Relaxed structures from a DFT study of Mo(C6H6) adsorbed on Mo(110) precovered with 4.5 CN per nm²

They can include metastable forms and reference structures, such as a clean host or a free molecule. Learned potentials proposed many of the starting structures, and made any amorphous part.

A slab (C11H6Mo65N5), relaxed in rev-vdW-DF2 with the first 32 atoms held:
87
Lattice="10.9074 0 0 -3.6358 10.2836 0 0 0 25" pbc="T T F"
Mo 0 0 6
Mo 2.727 0 6
Mo 5.454 0 6
Mo 8.181 0 6
Mo -0.909 2.571 6
Mo 1.818 2.571 6
Mo 4.545 2.571 6
Mo 7.272 2.571 6
Mo -1.818 5.142 6
Mo 0.909 5.142 6
Mo 3.636 5.142 6
Mo 6.363 5.142 6
Mo -2.727 7.713 6
Mo 0 7.713 6
Mo 2.727 7.713 6
Mo 5.454 7.713 6
Mo 0.909 1.285 8.226
Mo 3.636 1.285 8.226
Mo 6.363 1.285 8.226
Mo 9.089 1.285 8.226
Mo 0 3.856 8.226
Mo 2.727 3.856 8.226
Mo 5.454 3.856 8.226
Mo 8.181 3.856 8.226
Mo -0.909 6.427 8.226
Mo 1.818 6.427 8.226
Mo 4.545 6.427 8.226
Mo 7.272 6.427 8.226
Mo -1.818 8.998 8.226
Mo 0.909 8.998 8.226
Mo 3.636 8.998 8.226
Mo 6.363 8.998 8.226
Mo 9.973 2.542 10.44
Mo 1.832 2.602 10.447
Mo 4.531 2.584 10.411
Mo 0.907 5.146 10.403
Mo -2.719 7.708 10.418
Mo 2.741 7.741 10.433
Mo 4.551 10.278 10.386
Mo 2.737 0.002 10.478
Mo 5.446 0.011 10.495
Mo 7.271 2.568 10.511
Mo -1.806 5.132 10.542
Mo 3.626 5.149 10.524
Mo 6.362 5.131 10.475
Mo 5.447 7.689 10.469
Mo 7.266 10.261 10.473
Mo 0.003 7.717 10.556
Mo 0.942 1.32 12.597
Mo 6.357 1.281 12.581
Mo 0.018 3.834 12.612
Mo 5.385 3.783 12.645
Mo 1.78 6.382 12.593
Mo 7.293 6.471 12.629
Mo 3.665 9.047 12.582
Mo 6.367 9.01 12.634
Mo 9.047 1.188 12.661
Mo 3.628 1.326 12.66
Mo 2.725 3.826 12.683
Mo 4.567 6.445 12.689
Mo -1.908 8.932 12.7
Mo 8.162 3.828 12.822
Mo -0.983 6.457 12.75
Mo 0.911 9.047 12.819
N 9.496 2.929 14.049
C 6.841 4.777 14.003
C 2.241 8.1 13.997
N 1.411 4.78 14.124
C 0.357 5.514 14.06
N 5.815 5.538 14.117
N 3.287 7.367 14.066
N -0.393 9.991 14.058
C 2.068 0.275 14.185
C -0.474 2.031 14.172
Mo 0.108 0.16 14.847
H 5.542 7.921 15.319
C 6.133 8.711 15.783
H 7.963 7.522 15.875
H 4.458 10.1 15.949
C 7.489 8.463 16.158
C 5.504 9.923 16.203
C 9.894 0.642 16.843
C -2.668 9.47 16.794
H -1.607 9.309 16.991
C 0.375 0.447 17.102
H 9.43 1.601 17.076
H 0.966 1.237 17.562

A slab (C11H6Mo65N5), relaxed in rev-vdW-DF2 with the first 32 atoms held:
87
Lattice="10.9074 0 0 -3.6358 10.2836 0 0 0 25" pbc="T T F"
Mo 0 0 6
Mo 2.727 0 6
Mo 5.454 0 6
Mo 8.181 0 6
Mo -0.909 2.571 6
Mo 1.818 2.571 6
Mo 4.545 2.571 6
Mo 7.272 2.571 6
Mo -1.818 5.142 6
Mo 0.909 5.142 6
Mo 3.636 5.142 6
Mo 6.363 5.142 6
Mo -2.727 7.713 6
Mo 0 7.713 6
Mo 2.727 7.713 6
Mo 5.454 7.713 6
Mo 0.909 1.285 8.226
Mo 3.636 1.285 8.226
Mo 6.363 1.285 8.226
Mo 9.089 1.285 8.226
Mo 0 3.856 8.226
Mo 2.727 3.856 8.226
Mo 5.454 3.856 8.226
Mo 8.181 3.856 8.226
Mo -0.909 6.427 8.226
Mo 1.818 6.427 8.226
Mo 4.545 6.427 8.226
Mo 7.272 6.427 8.226
Mo -1.818 8.998 8.226
Mo 0.909 8.998 8.226
Mo 3.636 8.998 8.226
Mo 6.363 8.998 8.226
Mo 4.543 2.575 10.417
Mo 9.983 2.554 10.447
Mo 6.386 5.16 10.437
Mo 2.739 7.73 10.409
Mo 5.45 7.693 10.445
Mo 8.179 7.708 10.396
Mo -0.923 10.255 10.423
Mo 4.527 10.262 10.435
Mo 5.431 0.016 10.504
Mo 1.843 2.6 10.469
Mo -1.804 5.121 10.529
Mo 3.641 5.133 10.529
Mo 0.932 5.161 10.463
Mo 0.002 7.719 10.501
Mo 7.26 10.268 10.472
Mo 7.276 2.575 10.554
Mo 0.952 1.299 12.6
Mo 3.638 1.301 12.613
Mo 0.007 3.783 12.646
Mo 5.407 3.788 12.59
Mo 1.822 6.455 12.627
Mo 4.514 6.503 12.646
Mo 7.277 6.465 12.579
Mo -1.876 8.943 12.635
Mo 3.647 8.981 12.587
Mo 6.333 9.012 12.644
Mo 6.439 1.188 12.741
Mo 9.099 1.228 12.688
Mo -0.969 6.456 12.693
Mo 0.974 8.977 12.676
Mo 2.708 3.859 12.791
Mo 8.193 3.861 12.848
C 6.82 4.835 13.995
C 0.334 5.583 14.031
N 5.78 5.593 14.025
N -0.318 9.865 14.011
C 2.165 0.195 14.148
C 5.137 2.128 14.062
N 9.521 2.93 14.13
N 1.375 4.848 14.142
C -0.435 2.035 14.221
N 4.097 2.876 14.158
Mo 0.196 0.151 14.846
H 5.705 7.878 15.341
C 6.275 8.684 15.805
H 8.139 7.548 15.884
H 4.568 10.036 15.962
C 7.641 8.476 16.17
C 5.618 9.883 16.218
C 9.986 0.626 16.844
C -2.539 9.506 16.795
H -1.472 9.376 16.985
C 0.474 0.47 17.094
H 9.499 1.575 17.071
H 1.048 1.28 17.542

A slab (C11H6Mo65N5), relaxed in rev-vdW-DF2 with the first 32 atoms held:
87
Lattice="10.9074 0 0 -3.6358 10.2836 0 0 0 25" pbc="T T F"
Mo 0 0 6
Mo 2.727 0 6
Mo 5.454 0 6
Mo 8.181 0 6
Mo -0.909 2.571 6
Mo 1.818 2.571 6
Mo 4.545 2.571 6
Mo 7.272 2.571 6
Mo -1.818 5.142 6
Mo 0.909 5.142 6
Mo 3.636 5.142 6
Mo 6.363 5.142 6
Mo -2.727 7.713 6
Mo 0 7.713 6
Mo 2.727 7.713 6
Mo 5.454 7.713 6
Mo 0.909 1.285 8.226
Mo 3.636 1.285 8.226
Mo 6.363 1.285 8.226
Mo 9.089 1.285 8.226
Mo 0 3.856 8.226
Mo 2.727 3.856 8.226
Mo 5.454 3.856 8.226
Mo 8.181 3.856 8.226
Mo -0.909 6.427 8.226
Mo 1.818 6.427 8.226
Mo 4.545 6.427 8.226
Mo 7.272 6.427 8.226
Mo -1.818 8.998 8.226
Mo 0.909 8.998 8.226
Mo 3.636 8.998 8.226
Mo 6.363 8.998 8.226
Mo 9.979 2.539 10.438
Mo 4.532 2.587 10.414
Mo 0.905 5.147 10.4
Mo -2.721 7.705 10.417
Mo 2.746 7.737 10.435
Mo 4.552 10.277 10.385
Mo 2.735 0.003 10.469
Mo 5.448 0.007 10.493
Mo 1.836 2.605 10.451
Mo 7.273 2.565 10.509
Mo -1.804 5.128 10.538
Mo 3.625 5.146 10.537
Mo 6.359 5.134 10.484
Mo 0.002 7.72 10.539
Mo 5.45 7.688 10.473
Mo 7.269 10.26 10.476
Mo 0.96 1.319 12.599
Mo 6.364 1.296 12.582
Mo 0.028 3.835 12.613
Mo 1.768 6.387 12.588
Mo 7.312 6.463 12.636
Mo 6.361 9.002 12.638
Mo 3.662 9.054 12.582
Mo 9.057 1.177 12.664
Mo 3.645 1.311 12.655
Mo 2.731 3.839 12.692
Mo 5.396 3.764 12.654
Mo -0.987 6.449 12.742
Mo -1.894 8.926 12.692
Mo 0.92 9.027 12.745
Mo 8.179 3.815 12.81
Mo 4.581 6.437 12.762
N 9.512 2.919 14.046
C 6.871 4.755 14.003
C 3.27 7.37 13.989
N -0.363 9.967 14.043
N 1.409 4.775 14.133
C 0.36 5.516 14.056
N 5.848 5.515 14.124
N 2.232 8.114 14.061
C 2.101 0.264 14.169
C -0.457 2.023 14.168
Mo 0.139 0.154 14.844
H 5.662 7.865 15.339
C 6.222 8.68 15.8
H 8.097 7.563 15.904
H 4.496 10.006 15.943
C 7.587 8.487 16.179
C 5.548 9.872 16.202
C 9.899 0.629 16.824
C -2.611 9.527 16.809
H 9.403 1.576 17.038
H -1.546 9.408 17.012
C 0.386 0.486 17.094
H 0.946 1.303 17.545

A slab (C11H6Mo65N5), relaxed in rev-vdW-DF2 with the first 32 atoms held:
87
Lattice="10.9074 0 0 -3.6358 10.2836 0 0 0 25" pbc="T T F"
Mo 0 0 6
Mo 2.727 0 6
Mo 5.454 0 6
Mo 8.181 0 6
Mo -0.909 2.571 6
Mo 1.818 2.571 6
Mo 4.545 2.571 6
Mo 7.272 2.571 6
Mo -1.818 5.142 6
Mo 0.909 5.142 6
Mo 3.636 5.142 6
Mo 6.363 5.142 6
Mo -2.727 7.713 6
Mo 0 7.713 6
Mo 2.727 7.713 6
Mo 5.454 7.713 6
Mo 0.909 1.285 8.226
Mo 3.636 1.285 8.226
Mo 6.363 1.285 8.226
Mo 9.089 1.285 8.226
Mo 0 3.856 8.226
Mo 2.727 3.856 8.226
Mo 5.454 3.856 8.226
Mo 8.181 3.856 8.226
Mo -0.909 6.427 8.226
Mo 1.818 6.427 8.226
Mo 4.545 6.427 8.226
Mo 7.272 6.427 8.226
Mo -1.818 8.998 8.226
Mo 0.909 8.998 8.226
Mo 3.636 8.998 8.226
Mo 6.363 8.998 8.226
Mo 4.541 2.576 10.412
Mo 9.988 2.554 10.445
Mo 6.383 5.165 10.439
Mo 2.741 7.728 10.419
Mo 5.446 7.696 10.447
Mo 8.174 7.711 10.394
Mo -0.925 10.259 10.426
Mo 4.526 10.262 10.431
Mo 5.431 0.019 10.497
Mo 1.839 2.605 10.477
Mo 7.274 2.574 10.542
Mo -1.811 5.122 10.522
Mo 3.633 5.132 10.542
Mo 0.93 5.165 10.466
Mo -0.003 7.721 10.495
Mo 7.257 10.272 10.477
Mo 0.952 1.317 12.61
Mo 3.636 1.298 12.605
Mo -0.026 3.8 12.648
Mo 5.415 3.799 12.587
Mo 1.796 6.463 12.636
Mo 7.264 6.453 12.582
Mo -1.896 8.944 12.636
Mo 3.623 9.008 12.588
Mo 6.324 9.001 12.645
Mo 6.414 1.202 12.706
Mo 9.072 1.237 12.681
Mo -0.977 6.471 12.685
Mo 4.491 6.511 12.686
Mo 0.957 8.976 12.667
Mo 8.185 3.871 12.771
Mo 2.693 3.889 12.866
N 6.811 4.824 14.048
C 0.296 5.6 14.044
C 5.771 5.578 13.988
N -0.336 9.879 14
C 2.144 0.201 14.148
N 5.115 2.156 14.1
C 4.062 2.895 14.086
N 9.483 2.942 14.125
C -0.463 2.054 14.203
N 1.338 4.867 14.153
Mo 0.172 0.169 14.842
H 5.667 7.913 15.345
C 6.238 8.718 15.81
H 8.095 7.574 15.902
H 4.537 10.079 15.949
C 7.601 8.507 16.18
C 5.585 9.924 16.21
C 9.956 0.668 16.831
C -2.575 9.538 16.8
H 9.474 1.622 17.048
H -1.51 9.404 16.994
C 0.442 0.507 17.087
H 1.019 1.317 17.53

A slab (C11H6Mo65N5), relaxed in rev-vdW-DF2 with the first 32 atoms held:
87
Lattice="10.9074 0 0 -3.6358 10.2836 0 0 0 25" pbc="T T F"
Mo 0 0 6
Mo 2.727 0 6
Mo 5.454 0 6
Mo 8.181 0 6
Mo -0.909 2.571 6
Mo 1.818 2.571 6
Mo 4.545 2.571 6
Mo 7.272 2.571 6
Mo -1.818 5.142 6
Mo 0.909 5.142 6
Mo 3.636 5.142 6
Mo 6.363 5.142 6
Mo -2.727 7.713 6
Mo 0 7.713 6
Mo 2.727 7.713 6
Mo 5.454 7.713 6
Mo 0.909 1.285 8.226
Mo 3.636 1.285 8.226
Mo 6.363 1.285 8.226
Mo 9.089 1.285 8.226
Mo 0 3.856 8.226
Mo 2.727 3.856 8.226
Mo 5.454 3.856 8.226
Mo 8.181 3.856 8.226
Mo -0.909 6.427 8.226
Mo 1.818 6.427 8.226
Mo 4.545 6.427 8.226
Mo 7.272 6.427 8.226
Mo -1.818 8.998 8.226
Mo 0.909 8.998 8.226
Mo 3.636 8.998 8.226
Mo 6.363 8.998 8.226
Mo 9.983 2.538 10.428
Mo 4.531 2.587 10.409
Mo 0.908 5.149 10.403
Mo -2.724 7.705 10.419
Mo 2.748 7.735 10.444
Mo 4.551 10.275 10.384
Mo 2.729 0.008 10.469
Mo 5.445 0.011 10.492
Mo 1.834 2.607 10.453
Mo 7.275 2.567 10.508
Mo -1.808 5.128 10.531
Mo 3.621 5.149 10.54
Mo 6.357 5.138 10.485
Mo -0.002 7.723 10.536
Mo 5.446 7.692 10.477
Mo 7.264 10.262 10.477
Mo 0.95 1.331 12.6
Mo 6.362 1.274 12.585
Mo 0.014 3.847 12.609
Mo 5.403 3.768 12.643
Mo 1.76 6.401 12.596
Mo 7.315 6.454 12.642
Mo 6.353 8.986 12.636
Mo 3.638 9.062 12.589
Mo 9.044 1.184 12.658
Mo 3.641 1.317 12.654
Mo 8.181 3.831 12.732
Mo 2.748 3.853 12.696
Mo -0.975 6.463 12.738
Mo -1.905 8.929 12.694
Mo 0.902 9.035 12.739
Mo 4.572 6.451 12.837
N 9.485 2.939 14.039
C 5.863 5.474 14.031
C 3.239 7.395 14.011
N -0.378 9.979 14.044
N 6.898 4.725 14.097
N 1.402 4.773 14.127
C 0.354 5.516 14.062
N 2.199 8.133 14.082
C 2.086 0.276 14.164
C -0.48 2.044 14.153
Mo 0.125 0.178 14.844
H 5.548 7.979 15.381
C 6.155 8.763 15.835
H 7.973 7.554 15.899
H 4.503 10.177 16.009
C 7.517 8.504 16.181
C 5.551 9.99 16.247
C -2.613 9.512 16.782
C 9.967 0.71 16.855
H -1.549 9.344 16.953
C 0.45 0.501 17.084
H 9.521 1.679 17.082
H 1.062 1.291 17.516

A slab (C5Mo64N5), relaxed in rev-vdW-DF2 with the first 32 atoms held:
74
Lattice="10.9074 0 0 -3.6358 10.2836 0 0 0 25" pbc="T T F"
Mo 0 0 6
Mo 2.727 0 6
Mo 5.454 0 6
Mo 8.181 0 6
Mo -0.909 2.571 6
Mo 1.818 2.571 6
Mo 4.545 2.571 6
Mo 7.272 2.571 6
Mo -1.818 5.142 6
Mo 0.909 5.142 6
Mo 3.636 5.142 6
Mo 6.363 5.142 6
Mo -2.727 7.713 6
Mo 0 7.713 6
Mo 2.727 7.713 6
Mo 5.454 7.713 6
Mo 0.909 1.285 8.226
Mo 3.636 1.285 8.226
Mo 6.363 1.285 8.226
Mo 9.089 1.285 8.226
Mo 0 3.856 8.226
Mo 2.727 3.856 8.226
Mo 5.454 3.856 8.226
Mo 8.181 3.856 8.226
Mo -0.909 6.427 8.226
Mo 1.818 6.427 8.226
Mo 4.545 6.427 8.226
Mo 7.272 6.427 8.226
Mo -1.818 8.998 8.226
Mo 0.909 8.998 8.226
Mo 3.636 8.998 8.226
Mo 6.363 8.998 8.226
Mo 8.18 0.001 10.376
Mo 9.973 2.535 10.447
Mo 4.529 2.581 10.406
Mo 0.905 5.141 10.385
Mo -2.712 7.706 10.408
Mo 2.752 7.748 10.431
Mo 5.447 0.011 10.49
Mo 1.812 2.58 10.532
Mo 7.259 2.574 10.49
Mo -1.812 5.139 10.529
Mo 3.624 5.144 10.522
Mo 6.362 5.14 10.472
Mo 0.009 7.705 10.534
Mo 5.464 7.709 10.486
Mo -3.631 10.271 10.486
Mo -0.907 10.281 10.486
Mo 9.035 1.227 12.598
Mo 6.362 1.292 12.578
Mo 3.689 1.366 12.649
Mo 5.384 3.791 12.64
Mo 0.028 3.916 12.58
Mo 1.783 6.358 12.573
Mo 7.312 6.505 12.634
Mo 6.383 9.028 12.576
Mo 3.696 9.063 12.585
Mo 2.736 3.811 12.716
Mo 4.568 6.449 12.708
Mo -0.967 6.461 12.746
Mo -1.864 8.916 12.658
Mo 0.894 1.242 12.823
Mo 8.155 3.835 12.781
Mo 0.926 9.033 12.772
C 2.226 0.358 14.028
C -0.42 2.184 14.005
C 6.859 4.782 13.995
N 3.276 7.365 14.03
C 2.239 8.102 13.979
N 9.448 2.909 14.07
N 1.418 4.79 14.133
C 0.369 5.525 14.079
N 5.827 5.529 14.075
N -0.366 9.918 14.098
